Relaxed structures from a DFT study of PhSH adsorbed on α-cristobalite SiO2(101) with 2.4 OSiMe3 and 2.4 OH per nm²

They can include metastable forms and reference structures, such as a clean host or a free molecule. Learned potentials proposed many of the starting structures, and made any amorphous part.

A slab (C18H54O64SSi36), relaxed in r2SCAN+rVV10 with the first 40 atoms held:
173
Lattice="12.8567 0 0 -2.0524 12.6918 0 0 0 33" pbc="T T F"
H 7.08 2.814 5
H 3.353 5.987 5
H -0.375 9.16 5
H 8.755 12.333 5
H 1.73 0.184 5.474
H 10.859 3.357 5.474
H 7.132 6.53 5.474
H 3.405 9.703 5.474
O 5.86 1.102 6.332
O 2.133 4.275 6.332
O 11.262 7.448 6.332
O 7.535 10.621 6.332
Si 6.589 2.542 6.355
Si 2.862 5.715 6.355
Si -0.866 8.888 6.355
Si 8.264 12.061 6.355
Si 2.254 0.294 6.843
O 9.267 0.518 6.773
Si 11.383 3.467 6.843
O 5.539 3.691 6.773
Si 7.656 6.64 6.843
O 1.812 6.864 6.773
Si 3.929 9.813 6.843
O 10.941 10.037 6.773
O 0 2.816 6.898
O 9.129 5.989 6.898
O 5.402 9.162 6.898
O 1.675 12.335 6.898
Si 5.232 0.017 7.345
O 2.383 1.84 7.29
Si 1.505 3.19 7.345
O 11.512 5.013 7.29
Si 10.634 6.363 7.345
O 7.785 8.186 7.29
Si 6.907 9.536 7.345
O 4.058 11.358 7.29
O 7.806 2.577 7.414
O 4.078 5.75 7.414
O 0.351 8.923 7.414
O 9.48 12.096 7.414
Si 9.103 1.72 7.839
Si 1.648 8.069 7.833
Si 10.779 11.238 7.847
O 10.411 2.669 7.866
Si 5.377 4.889 7.852
O 6.679 5.847 7.866
O 2.957 9.015 7.866
O -0.773 12.191 7.865
O 5.276 0.654 8.831
O 1.529 3.811 8.845
O 10.667 6.972 8.84
O 6.942 10.148 8.848
O 8.882 1.117 9.316
O 5.201 4.283 9.339
O 1.415 7.477 9.31
O 10.59 10.642 9.334
O 0.466 1.88 10.243
O 2.189 11.388 10.203
Si 4.863 0.186 10.319
Si 1.109 3.359 10.339
O 9.622 5.056 10.294
Si 10.263 6.538 10.344
O 5.948 8.217 10.301
Si 6.563 9.711 10.357
O 11.096 0.552 10.649
O 3.663 6.956 10.589
Si 2.157 7.508 10.737
O -0.061 10.121 10.717
Si 9.604 1.156 10.757
O 7.365 3.768 10.815
Si 5.844 4.306 10.824
Si -1.573 10.676 10.794
O 3.74 1.175 10.925
O 9.169 7.574 10.916
O 0.011 4.365 10.97
O 5.444 10.705 10.973
O 6.15 0.232 11.289
Si 12.558 0.874 11.256
O 9.698 2.663 11.333
O 2.387 3.386 11.321
Si 8.873 4.06 11.333
O 11.572 6.607 11.286
Si 5.105 7.229 11.262
O 2.234 9.007 11.345
O 7.849 9.785 11.326
Si 1.436 10.408 11.252
O 5.865 5.817 11.413
O -1.517 12.188 11.38
O 1.329 6.556 11.728
O 8.747 0.238 11.763
O 4.962 3.359 11.786
Si -0.055 5.726 11.848
O 10.433 9.743 11.789
Si 3.606 2.484 11.875
Si 9.072 8.871 11.872
Si 5.338 12.058 11.858
O 1.477 11.035 12.747
O 12.487 1.489 12.757
O 8.934 4.665 12.829
O 4.973 7.836 12.769
H 12.087 2.357 12.867
H 4.618 8.725 12.87
H 0.995 11.851 12.906
H 8.125 5.022 13.234
O 3.332 2.008 13.378
O -0.243 5.393 13.408
O 8.831 8.416 13.391
O 5.12 11.686 13.407
H 7.386 2.095 13.573
H 0.262 8.507 13.561
H 5.68 1.728 13.841
H 11.431 8.16 13.943
H 9.174 11.434 14.062
H -0.68 12.436 14.245
C 6.67 1.674 14.287
H 0.988 3.552 14.27
H 5.714 6.38 14.336
H 2.467 6.764 14.285
C -0.406 8.099 14.325
S 6.16 5.114 14.439
H 6.315 9.917 14.454
H 10.61 10.552 14.58
H 9.601 0.506 14.719
Si 0.078 6.348 14.741
C 9.564 10.753 14.823
Si 5.139 12.651 14.77
Si 2.635 1.777 14.864
Si 8.642 9.133 14.878
C 2.099 0 15.022
H 0.857 11.963 15.01
C 1.129 2.848 15.089
C 1.906 6.342 15.123
H 6.365 8.293 15.141
H 0.229 2.235 15.156
H 6.671 2.319 15.169
H -0.326 8.754 15.198
C 6.814 9.287 15.19
H 2.31 5.351 15.331
C 8.906 0.128 15.473
H 8.483 3.923 15.554
H 2.988 11.746 15.579
H 10.865 5.587 15.822
H 9.539 11.277 15.781
H 7.26 11.895 15.876
H 4.266 3.227 16.026
H 1.218 3.424 16.012
H 2.098 6.973 15.997
C 4.002 11.81 15.977
H -0.475 12.578 15.977
C 6.837 5.208 16.071
C 11.914 5.626 16.119
H 8.965 7.026 16.133
H 4.72 1.532 16.215
C 3.875 2.218 16.18
C 9.347 8.046 16.206
H 10.434 8.006 16.184
H 6.615 9.689 16.187
H 4.348 10.79 16.16
H 8.872 0.861 16.286
C 7.993 4.476 16.348
H -0.622 4.609 16.346
H 5.322 6.51 16.868
H 3.962 12.329 16.937
H -0.876 6.218 17.034
C 6.228 5.955 17.08
H 3.384 2.193 17.157
H 9.045 8.433 17.184
C 8.529 4.49 17.629
H 9.432 3.927 17.833
C 6.787 5.981 18.35
C 7.934 5.245 18.632
H 6.317 6.573 19.127
H 8.363 5.266 19.626

A slab (C18H54O64SSi36), relaxed in r2SCAN+rVV10 with the first 40 atoms held:
173
Lattice="12.8567 0 0 -2.0524 12.6918 0 0 0 33" pbc="T T F"
H 7.08 2.814 5
H 3.353 5.987 5
H -0.375 9.16 5
H 8.755 12.333 5
H 1.73 0.184 5.474
H 10.859 3.357 5.474
H 7.132 6.53 5.474
H 3.405 9.703 5.474
O 5.86 1.102 6.332
O 2.133 4.275 6.332
O 11.262 7.448 6.332
O 7.535 10.621 6.332
Si 6.589 2.542 6.355
Si 2.862 5.715 6.355
Si -0.866 8.888 6.355
Si 8.264 12.061 6.355
Si 2.254 0.294 6.843
O 9.267 0.518 6.773
Si 11.383 3.467 6.843
O 5.539 3.691 6.773
Si 7.656 6.64 6.843
O 1.812 6.864 6.773
Si 3.929 9.813 6.843
O 10.941 10.037 6.773
O 0 2.816 6.898
O 9.129 5.989 6.898
O 5.402 9.162 6.898
O 1.675 12.335 6.898
Si 5.232 0.017 7.345
O 2.383 1.84 7.29
Si 1.505 3.19 7.345
O 11.512 5.013 7.29
Si 10.634 6.363 7.345
O 7.785 8.186 7.29
Si 6.907 9.536 7.345
O 4.058 11.358 7.29
O 7.806 2.577 7.414
O 4.078 5.75 7.414
O 0.351 8.923 7.414
O 9.48 12.096 7.414
Si 9.104 1.724 7.832
Si 5.377 4.892 7.848
Si 1.648 8.067 7.843
O 10.411 2.67 7.866
O 6.681 5.845 7.865
O 2.956 9.015 7.866
Si 10.778 11.235 7.854
O -0.773 12.188 7.866
O 5.28 0.64 8.833
O 1.549 3.796 8.847
O 10.675 6.997 8.831
O 6.913 10.146 8.852
O 8.874 1.124 9.304
O 5.181 4.297 9.334
O 1.431 7.486 9.33
O 10.585 10.643 9.346
O 9.611 5.053 10.205
O 2.154 11.38 10.218
Si 4.853 0.171 10.313
O 0.513 1.856 10.27
Si 1.14 3.344 10.344
Si 10.256 6.533 10.32
O 5.888 8.209 10.279
Si 6.515 9.698 10.355
O 11.102 0.582 10.621
Si 9.603 1.158 10.738
O 7.373 3.769 10.738
O 3.63 6.941 10.688
Si 5.857 4.313 10.803
Si 2.126 7.508 10.787
O -0.104 10.116 10.779
Si -1.621 10.666 10.829
O 3.732 1.173 10.895
O 0.025 4.349 10.939
O 9.151 7.543 10.921
O 5.409 10.688 11.006
O 6.129 0.219 11.294
Si 12.552 0.882 11.273
O 9.682 2.663 11.331
O 2.417 3.394 11.331
Si 8.877 4.062 11.258
O 11.544 6.564 11.286
Si 5.102 7.22 11.293
O 7.802 9.749 11.324
Si 1.4 10.419 11.284
O 5.892 5.816 11.411
O 2.182 9.01 11.4
O -1.573 12.172 11.426
O 8.746 0.219 11.715
O 5.001 3.348 11.767
O 1.277 6.558 11.765
O 10.37 9.725 11.81
Si 3.643 2.476 11.853
Si -0.081 5.683 11.851
Si 9.016 8.841 11.884
Si 5.328 12.062 11.866
O 12.44 1.51 12.764
O 8.931 4.679 12.755
O 5.055 7.83 12.797
O 1.448 11.087 12.769
H 12.093 2.401 12.873
H 8.425 5.476 12.941
H 4.701 8.716 12.918
H 1.226 12.02 12.87
O 3.411 1.952 13.354
H 7.607 2.237 13.441
O -0.306 5.262 13.383
O 8.735 8.354 13.38
O 5.144 11.78 13.437
H -0.127 8.323 13.566
H 11.027 7.94 13.831
H 5.964 1.821 13.928
H 9.945 0.524 14.028
H 3.689 4.967 14.059
H 6.687 6.153 14.147
H 6.451 9.943 14.212
C 7.005 1.822 14.253
C -0.842 7.908 14.285
H -0.555 11.074 14.255
H 0.883 3.47 14.43
H 5.146 4.113 14.57
Si 7.595 0.114 14.706
H 10.208 12.296 14.655
C 4.095 4.287 14.812
Si -0.32 6.196 14.773
H 2.094 6.714 14.786
H 1.555 10.221 14.792
C 9.442 0.185 14.935
Si 3.188 2.659 14.856
Si 8.02 8.122 14.86
H 0.905 1.813 15.045
H 8.161 5.614 14.998
C 7.38 6.376 14.964
H 7.098 2.507 15.1
C 1.362 2.8 15.143
C 6.607 9.311 15.086
H -0.847 8.572 15.151
H 7.821 11.919 15.227
H 5.672 8.784 15.285
C -0.847 11.325 15.267
H 10.364 5.266 15.499
C 1.379 6.319 15.513
C 10.819 12 15.499
H 9.67 0.908 15.724
H 4.054 4.803 15.774
C 11.368 5.32 15.925
H 1.76 5.37 15.883
H 6.802 6.278 15.888
H 6.809 9.967 15.934
H 3.583 0.504 16.004
H 11.714 4.296 16.084
H 9.716 9.426 16.113
S 1.501 10.12 16.134
H 3.65 12.008 16.096
C 3.901 1.539 16.152
H 4.989 1.563 16.174
H 1.155 3.163 16.153
H 10.067 7.697 16.223
C 9.265 8.434 16.204
C 4.721 12.152 16.235
H 1.346 7.026 16.346
C -0.032 10.961 16.342
H 5.142 11.192 16.534
C 10.423 12.308 16.796
H 11.306 5.808 16.9
H 11.548 0.146 16.971
H 6.911 0.158 17.066
H 3.538 1.848 17.136
H 8.752 8.392 17.17
C -0.43 11.268 17.645
C -1.627 11.936 17.865
H 0.203 10.992 18.481
H -1.924 12.172 18.88

A slab (C18H54O64SSi36), relaxed in r2SCAN+rVV10 with the first 40 atoms held:
173
Lattice="12.8567 0 0 -2.0524 12.6918 0 0 0 33" pbc="T T F"
H 7.08 2.814 5
H 3.353 5.987 5
H -0.375 9.16 5
H 8.755 12.333 5
H 1.73 0.184 5.474
H 10.859 3.357 5.474
H 7.132 6.53 5.474
H 3.405 9.703 5.474
O 5.86 1.102 6.332
O 2.133 4.275 6.332
O 11.262 7.448 6.332
O 7.535 10.621 6.332
Si 6.589 2.542 6.355
Si 2.862 5.715 6.355
Si -0.866 8.888 6.355
Si 8.264 12.061 6.355
Si 2.254 0.294 6.843
O 9.267 0.518 6.773
Si 11.383 3.467 6.843
O 5.539 3.691 6.773
Si 7.656 6.64 6.843
O 1.812 6.864 6.773
Si 3.929 9.813 6.843
O 10.941 10.037 6.773
O 0 2.816 6.898
O 9.129 5.989 6.898
O 5.402 9.162 6.898
O 1.675 12.335 6.898
Si 5.232 0.017 7.345
O 2.383 1.84 7.29
Si 1.505 3.19 7.345
O 11.512 5.013 7.29
Si 10.634 6.363 7.345
O 7.785 8.186 7.29
Si 6.907 9.536 7.345
O 4.058 11.358 7.29
O 7.806 2.577 7.414
O 4.078 5.75 7.414
O 0.351 8.923 7.414
O 9.48 12.096 7.414
Si 9.103 1.723 7.832
Si 5.377 4.892 7.848
Si 1.648 8.067 7.84
O 10.411 2.67 7.866
O 6.681 5.846 7.865
O 2.956 9.015 7.866
Si 10.778 11.235 7.852
O -0.774 12.189 7.866
O 5.262 0.626 8.839
O 1.553 3.811 8.841
O 10.681 6.997 8.832
O 6.925 10.156 8.847
O 8.866 1.131 9.306
O 5.185 4.301 9.337
O 1.426 7.475 9.323
O 10.586 10.634 9.341
O 9.565 5.092 10.213
Si 4.82 0.216 10.337
O 0.483 1.9 10.259
Si 1.121 3.383 10.337
Si 10.23 6.564 10.319
O 5.824 8.26 10.26
Si 6.481 9.735 10.343
O 2.099 11.436 10.294
O 11.087 0.591 10.62
Si 9.594 1.181 10.74
O 3.609 6.915 10.702
O 7.355 3.769 10.774
Si 5.849 4.346 10.811
Si 2.118 7.524 10.778
O -0.129 10.108 10.827
Si -1.636 10.687 10.827
O 3.729 1.271 10.877
O 0.005 4.408 10.902
O 9.133 7.603 10.884
O 5.388 10.76 10.953
O 6.107 0.278 11.307
Si 12.538 0.911 11.261
O 9.693 2.695 11.312
O 2.376 3.448 11.348
Si 8.863 4.08 11.266
O 11.496 6.591 11.319
Si 5.082 7.243 11.279
O 2.213 9.036 11.348
O 7.744 9.768 11.347
Si 1.377 10.423 11.334
O 5.921 5.866 11.377
O -1.572 12.205 11.388
O 8.727 0.272 11.735
O 4.963 3.441 11.801
Si -0.103 5.719 11.843
O 1.236 6.621 11.776
O 10.323 9.783 11.823
Si 3.617 2.544 11.867
Si 8.981 8.875 11.876
Si 5.308 12.109 11.851
O 12.424 1.547 12.747
H 12.046 2.427 12.84
O 8.934 4.689 12.768
O 5.038 7.853 12.784
O 1.426 10.998 12.848
H 4.644 8.722 12.907
H 8.408 5.471 12.961
H 0.779 11.659 13.131
O 3.383 2.032 13.368
O -0.304 5.271 13.375
O 8.723 8.353 13.368
O 5.131 11.772 13.412
H 7.584 2.217 13.513
H -0.127 8.313 13.65
H 11.003 7.97 13.842
H 5.926 1.81 13.958
H 3.576 5.029 14.126
H 6.651 6.156 14.095
H -1.227 10.411 14.073
H 9.875 0.664 14.239
H 6.397 9.935 14.18
C 6.961 1.792 14.304
C -0.882 7.898 14.327
H 0.809 3.459 14.476
H 5.05 4.201 14.629
S -1.405 11.636 14.601
Si 7.526 0.065 14.723
Si -0.404 6.16 14.782
Si 7.975 8.121 14.831
Si 3.136 2.694 14.876
C 3.995 4.349 14.873
C 7.322 6.378 14.929
C 9.363 0.13 15.043
H 0.865 1.789 15.026
H 8.091 5.607 14.995
H 1.994 6.727 14.972
C 6.56 9.306 15.054
H 7.78 11.842 15.135
H 7.046 2.457 15.168
C 1.303 2.779 15.17
H -0.898 8.517 15.227
H 10.249 5.202 15.335
H 5.631 8.768 15.251
H 1.016 10.119 15.28
C 1.241 6.302 15.64
H 3.942 4.848 15.842
C 11.218 5.253 15.835
H 6.715 6.297 15.836
H 6.756 9.963 15.902
H 3.481 11.905 15.889
H 3.553 0.55 16.044
H 9.554 0.678 15.971
H 11.561 4.227 15.989
H 1.621 5.359 16.026
H 9.658 9.421 16.099
C -0.545 11.342 16.12
C 3.874 1.587 16.171
H 4.962 1.611 16.172
H 1.085 3.103 16.191
H 10.001 7.691 16.23
C 9.204 8.431 16.195
C 0.62 10.573 16.181
C 4.532 12.03 16.153
H 4.925 11.05 16.427
H 1.125 6.99 16.484
H 11.082 5.712 16.816
H 4.578 12.671 17.036
H 3.531 1.909 17.159
H 8.678 8.399 17.153
H -1.927 12.565 17.219
C -1.021 11.973 17.27
H 2.187 9.827 17.432
C 1.283 10.424 17.392
C 0.814 11.057 18.538
C -0.334 11.837 18.47
H -0.708 12.334 19.357
H 1.343 10.946 19.477

A slab (C18H54O64SSi36), relaxed in r2SCAN+rVV10 with the first 40 atoms held:
173
Lattice="12.8567 0 0 -2.0524 12.6918 0 0 0 33" pbc="T T F"
H 7.08 2.814 5
H 3.353 5.987 5
H -0.375 9.16 5
H 8.755 12.333 5
H 1.73 0.184 5.474
H 10.859 3.357 5.474
H 7.132 6.53 5.474
H 3.405 9.703 5.474
O 5.86 1.102 6.332
O 2.133 4.275 6.332
O 11.262 7.448 6.332
O 7.535 10.621 6.332
Si 6.589 2.542 6.355
Si 2.862 5.715 6.355
Si -0.866 8.888 6.355
Si 8.264 12.061 6.355
Si 2.254 0.294 6.843
O 9.267 0.518 6.773
Si 11.383 3.467 6.843
O 5.539 3.691 6.773
Si 7.656 6.64 6.843
O 1.812 6.864 6.773
Si 3.929 9.813 6.843
O 10.941 10.037 6.773
O 0 2.816 6.898
O 9.129 5.989 6.898
O 5.402 9.162 6.898
O 1.675 12.335 6.898
Si 5.232 0.017 7.345
O 2.383 1.84 7.29
Si 1.505 3.19 7.345
O 11.512 5.013 7.29
Si 10.634 6.363 7.345
O 7.785 8.186 7.29
Si 6.907 9.536 7.345
O 4.058 11.358 7.29
O 7.806 2.577 7.414
O 4.078 5.75 7.414
O 0.351 8.923 7.414
O 9.48 12.096 7.414
Si 9.103 1.723 7.833
Si 5.376 4.891 7.848
Si 1.648 8.067 7.84
O 10.411 2.67 7.866
O 6.681 5.845 7.865
O 2.956 9.015 7.866
Si 10.778 11.235 7.852
O -0.774 12.189 7.866
O 5.266 0.625 8.84
O 1.55 3.807 8.843
O 10.677 6.998 8.831
O 6.926 10.155 8.846
O 8.868 1.129 9.307
O 5.184 4.3 9.337
O 1.427 7.476 9.323
O 10.585 10.638 9.343
O 9.585 5.076 10.21
Si 4.833 0.201 10.337
O 0.503 1.88 10.263
Si 1.13 3.367 10.34
Si 10.24 6.551 10.319
O 5.85 8.243 10.261
Si 6.495 9.723 10.343
O 2.119 11.417 10.285
O 11.095 0.592 10.617
Si 9.599 1.172 10.741
O 3.621 6.92 10.688
O 7.363 3.768 10.758
Si 5.854 4.336 10.808
Si 2.124 7.515 10.776
O -0.12 10.113 10.815
Si -1.632 10.68 10.828
O 3.736 1.245 10.889
O 0.01 4.38 10.917
O 9.14 7.578 10.901
O 5.396 10.737 10.959
O 6.122 0.262 11.304
Si 12.544 0.903 11.266
O 9.688 2.682 11.322
O 2.394 3.436 11.339
Si 8.868 4.072 11.262
O 11.517 6.581 11.303
Si 5.091 7.235 11.277
O 7.765 9.763 11.335
Si 1.385 10.417 11.328
O 5.918 5.851 11.386
O 2.207 9.022 11.36
O -1.578 12.191 11.407
O 8.739 0.25 11.733
O 4.978 3.417 11.796
Si -0.093 5.704 11.842
O 1.256 6.593 11.768
O 10.34 9.759 11.82
Si 3.628 2.527 11.867
Si 8.991 8.862 11.879
Si 5.319 12.09 11.852
O 12.428 1.545 12.749
H 12.053 2.427 12.839
O 8.931 4.686 12.762
O 5.041 7.846 12.781
O 1.434 11.002 12.838
H 8.413 5.475 12.947
H 4.655 8.72 12.9
H 0.803 11.681 13.113
O 3.388 2.024 13.37
O -0.303 5.273 13.377
O 8.718 8.355 13.372
O 5.14 11.749 13.412
H 7.61 2.192 13.55
H -0.134 8.332 13.598
H 11.007 7.958 13.831
H 5.945 1.784 13.967
H -1.206 10.451 14.048
H 6.685 6.128 14.149
H 9.891 0.559 14.244
H 3.673 5.005 14.173
H 6.398 9.923 14.228
C 6.974 1.759 14.327
C -0.867 7.913 14.297
H 0.843 3.487 14.468
S -1.358 11.647 14.647
Si 7.527 0.027 14.736
H 5.114 4.126 14.682
Si -0.355 6.19 14.769
H 2.049 6.757 14.849
Si 7.995 8.115 14.846
Si 3.151 2.673 14.885
C 4.061 4.301 14.914
H 0.859 1.827 15.048
H 8.162 5.601 14.998
C 7.38 6.36 14.962
C 9.362 0.077 15.07
C 6.55 9.261 15.079
H 7.047 2.415 15.2
C 1.322 2.809 15.174
H -0.878 8.545 15.187
H 5.628 8.697 15.227
H 1.083 10.117 15.202
H 7.759 11.788 15.22
H 10.32 5.253 15.439
C 1.322 6.352 15.557
H 4.01 4.787 15.891
C 11.312 5.308 15.892
H 6.805 6.267 15.888
H 3.466 11.873 15.88
H 3.515 0.495 16.003
H 9.553 0.671 15.969
H 1.715 5.417 15.951
H 6.711 9.885 15.959
H 11.655 4.284 16.054
H 9.675 9.459 16.072
C 0.685 10.493 16.137
C -0.491 11.246 16.14
C 3.85 1.522 16.164
H 4.938 1.527 16.181
H 1.112 3.157 16.188
H 10.044 7.737 16.226
C 9.235 8.464 16.19
C 4.517 11.983 16.151
H 1.242 7.062 16.387
H 4.897 10.996 16.413
H 11.223 5.792 16.867
H 4.566 12.612 17.043
H 3.498 1.823 17.155
H 8.722 8.439 17.156
H 2.266 9.672 17.321
C 1.354 10.257 17.331
C -0.973 11.775 17.337
H -1.89 12.354 17.335
C 0.879 10.789 18.525
C -0.281 11.554 18.521
H -0.659 11.972 19.447
H 1.413 10.611 19.45

A slab (C12H48O64Si36), relaxed in r2SCAN+rVV10 with the first 40 atoms held:
160
Lattice="12.8567 0 0 -2.0524 12.6918 0 0 0 29" pbc="T T F"
H 7.08 2.814 5
H 3.353 5.987 5
H -0.375 9.16 5
H 8.755 12.333 5
H 1.73 0.184 5.474
H 10.859 3.357 5.474
H 7.132 6.53 5.474
H 3.405 9.703 5.474
O 5.86 1.102 6.332
O 2.133 4.275 6.332
O 11.262 7.448 6.332
O 7.535 10.621 6.332
Si 6.589 2.542 6.355
Si 2.862 5.715 6.355
Si -0.866 8.888 6.355
Si 8.264 12.061 6.355
Si 2.254 0.294 6.843
O 9.267 0.518 6.773
Si 11.383 3.467 6.843
O 5.539 3.691 6.773
Si 7.656 6.64 6.843
O 1.812 6.864 6.773
Si 3.929 9.813 6.843
O 10.941 10.037 6.773
O 0 2.816 6.898
O 9.129 5.989 6.898
O 5.402 9.162 6.898
O 1.675 12.335 6.898
Si 5.232 0.017 7.345
O 2.383 1.84 7.29
Si 1.505 3.19 7.345
O 11.512 5.013 7.29
Si 10.634 6.363 7.345
O 7.785 8.186 7.29
Si 6.907 9.536 7.345
O 4.058 11.358 7.29
O 7.806 2.577 7.414
O 4.078 5.75 7.414
O 0.351 8.923 7.414
O 9.48 12.096 7.414
Si 9.103 1.723 7.839
Si 1.649 8.068 7.834
Si 10.779 11.237 7.847
O 10.412 2.67 7.866
Si 5.376 4.889 7.854
O 6.68 5.844 7.865
O 2.956 9.017 7.866
O -0.773 12.19 7.866
O 5.275 0.655 8.828
O 1.536 3.804 8.846
O 10.683 6.98 8.837
O 6.922 10.147 8.851
O 8.885 1.139 9.323
O 5.186 4.293 9.344
O 1.426 7.468 9.309
O 10.582 10.641 9.333
O 9.571 5.061 10.236
O 2.153 11.415 10.217
Si 4.846 0.206 10.317
O 0.474 1.879 10.259
Si 1.106 3.364 10.34
Si 10.24 6.532 10.321
O 5.887 8.234 10.301
Si 6.524 9.718 10.36
O 11.088 0.589 10.67
O 3.639 6.921 10.655
O -0.081 10.112 10.73
Si 9.592 1.181 10.771
O 7.343 3.749 10.791
Si 5.835 4.323 10.829
Si 2.142 7.508 10.751
Si -1.592 10.67 10.798
O 3.736 1.222 10.897
O -0.004 4.378 10.936
O 9.133 7.563 10.883
O 5.424 10.725 10.991
O 6.131 0.253 11.288
Si 12.558 0.88 11.273
O 2.367 3.411 11.343
Si 8.844 4.077 11.303
O 11.51 6.576 11.314
Si 5.094 7.228 11.294
O 2.23 9.018 11.33
O 7.817 9.776 11.325
Si 1.419 10.413 11.258
O 9.665 2.684 11.372
O 5.902 5.836 11.404
O -1.542 12.179 11.388
O 1.268 6.59 11.737
O 8.735 0.25 11.759
O 4.941 3.404 11.809
Si -0.087 5.715 11.847
Si 9.042 8.857 11.847
O 10.402 9.728 11.78
Si 3.597 2.508 11.876
Si 5.317 12.084 11.866
O 12.501 1.487 12.777
O 8.885 4.714 12.795
O 4.993 7.831 12.796
O 1.456 11.022 12.759
H 12.118 2.361 12.902
H 8.539 5.603 12.925
H 4.613 8.708 12.91
H 1.011 11.858 12.924
O 8.799 8.34 13.35
O 3.327 1.989 13.366
H 7.473 2.159 13.425
O -0.26 5.338 13.399
O 5.097 11.761 13.426
H 0.222 8.47 13.639
H 5.786 1.872 13.849
H 11.39 8.072 13.96
C 6.808 1.809 14.219
H 9.297 11.31 14.152
H 0.99 3.515 14.342
H 2.443 6.666 14.29
C -0.457 8.022 14.37
H 6.346 9.982 14.402
H -0.567 12.382 14.421
H 9.732 0.486 14.5
Si 7.302 0.094 14.742
H 10.667 10.334 14.679
Si 0.051 6.27 14.754
Si 2.7 1.787 14.886
Si 8.598 9.025 14.858
C 9.625 10.58 14.896
H 6.91 2.512 15.049
H 6.255 8.344 15.049
C 1.145 2.779 15.13
C 1.875 6.275 15.138
C 6.783 9.297 15.13
H 1.043 11.986 15.064
C 0.209 12.686 15.132
H 0.271 2.128 15.153
C 9.069 0.185 15.315
H -0.42 8.649 15.266
H 2.27 5.289 15.382
H 7.383 11.936 15.722
H 10.853 5.428 15.816
H 3.124 12.02 15.76
H 4.273 3.389 15.918
H 9.592 11.068 15.873
H 8.735 6.831 15.99
H 2.069 6.931 15.991
H 9.15 0.944 16.099
H 4.863 1.741 16.135
C 3.967 2.36 16.124
H 1.197 3.312 16.081
C 11.897 5.514 16.12
H 10.271 7.693 16.129
C 9.189 7.814 16.136
H 6.6 9.7 16.129
C 4.171 12.046 16.065
H -0.228 12.575 16.129
H 4.483 11.018 16.262
H -0.602 4.511 16.357
H -0.921 6.111 17.033
H 4.239 12.603 17.002
H 3.531 2.337 17.126
H 8.899 8.162 17.131
